Relaxed surfaces of IrSi2 (C2/m)

Miller indices refer to the conventional cell with roughly a = 6.9 Å, b = 4.1 Å, c = 7.5 Å, beta = 123.0°. A slab's termination, or an adsorbate's site, needn't be the most stable one. Unless it was free, the lattice is the bulk crystal's, which may come from another functional.

A (10-1) slab (10 Ir and 20 Si atoms), relaxed in r2SCAN:
30
Lattice="4.0974 0 0 0 6.8767 0 0 0 28.8449" pbc="T T F"
Si 0 3.176 7.386
Si 2.049 6.794 7.559
Ir 2.049 4.384 7.955
Ir 0 1.007 8.464
Si 0 5.478 8.618
Si 2.049 2.243 9.05
Si 2.049 4.756 10.324
Si 0 1.641 10.729
Ir 0 6.065 10.987
Ir 2.049 2.679 11.605
Si 2.049 0.231 11.785
Si 0 3.984 12.22
Si 0 6.474 13.472
Si 2.049 3.369 13.901
Ir 2.049 0.917 14.103
Ir 0 4.405 14.742
Si 0 1.953 14.944
Si 2.049 5.725 15.373
Si 2.049 1.338 16.625
Si 0 5.092 17.06
Ir 0 2.643 17.239
Ir 2.049 6.134 17.858
Si 2.049 3.681 18.116
Si 0 0.566 18.52
Si 0 3.079 19.795
Si 2.049 6.721 20.227
Ir 2.049 4.315 20.38
Ir 0 0.938 20.889
Si 0 5.405 21.285
Si 2.049 2.146 21.458

A (001) slab (6 Ir and 12 Si atoms), relaxed in r2SCAN:
18
Lattice="4.0974 0 0 -2.0487 3.6135 0 0 0 30.5435" pbc="T T F"
Si 2.049 1.878 7.034
Ir 0 0.651 7.695
Si 0 3.047 8.406
Si 0 0.74 10.023
Ir 0 3.15 10.91
Si 2.049 1.899 11.37
Si 0 2.151 13.131
Ir 2.049 0.903 13.648
Si 2.049 3.308 14.474
Si 2.049 1.017 16.069
Ir 2.049 3.422 16.896
Si 0 2.174 17.412
Si 2.049 2.427 19.173
Ir 0 1.176 19.633
Si 0 3.585 20.521
Si 0 1.279 22.138
Ir 2.049 0.061 22.848
Si 2.049 2.447 23.51
